Relaxed surfaces of NiZn2B2F14 (R-3)

Miller indices refer to the conventional cell with roughly a = 4.7 Å, c = 32.5 Å. A slab's termination, or an adsorbate's site, needn't be the most stable one. Unless it was free, the lattice is the bulk crystal's, which may come from another functional.

A (0001) slab (2 B, 14 F, 1 Ni and 2 Zn atoms), relaxed in r2SCAN+rVV10:
19
Lattice="4.7565 0 0 -2.3783 4.1193 0 0 0 24.4523" pbc="T T F"
F 0 0 6.994
B 0 0 8.319
F 1.324 0.112 8.861
F 3.997 1.09 8.861
F 1.813 2.917 8.861
Zn 2.378 1.373 10.039
F 0.749 1.509 11.19
F -1.446 2.716 11.19
F 0.697 4.013 11.19
Ni 0 2.746 12.226
F -0.697 1.479 13.262
F 1.446 2.776 13.262
F -0.749 3.983 13.262
Zn 0 0 14.414
F 3.137 0.283 15.591
F 1.054 1.261 15.591
F 2.943 2.576 15.591
B 2.378 1.373 16.134
F 2.378 1.373 17.458

A (0001) slab (4 B, 28 F, 2 Ni and 4 Zn atoms), relaxed in r2SCAN+rVV10 with the first 20 atoms held:
38
Lattice="4.7565 0 0 -2.3783 4.1193 0 0 0 35.263" pbc="T T F"
Ni 0 2.746 12.226
F -0.699 1.481 13.262
F 1.445 2.773 13.262
F -0.746 3.984 13.262
Zn 0 0 14.409
F 3.15 0.294 15.594
F 1.058 1.244 15.594
F 2.926 2.581 15.594
B 2.378 1.373 16.13
F 2.378 1.373 17.462
F 0 2.746 17.801
B 0 2.746 19.133
F -0.548 1.538 19.669
F 1.32 2.876 19.669
F -0.772 3.825 19.669
Zn 0 0 20.854
F 3.124 0.135 22.001
F 0.933 1.346 22.001
F 3.077 2.638 22.001
Ni 2.378 1.373 23.037
F 0 0 6.994
B 0 0 8.319
F 1.324 0.112 8.861
F 3.997 1.09 8.861
F 1.813 2.917 8.861
Zn 2.378 1.373 10.039
F 0.749 1.509 11.19
F -1.446 2.716 11.19
F 0.697 4.013 11.19
F 1.681 0.106 24.073
F 3.824 1.403 24.073
F 1.63 2.61 24.073
Zn 0 2.746 25.224
F 0.565 1.203 26.402
F -1.619 3.029 26.402
F 1.054 4.007 26.402
B 0 0 26.944
F 0 0 28.269
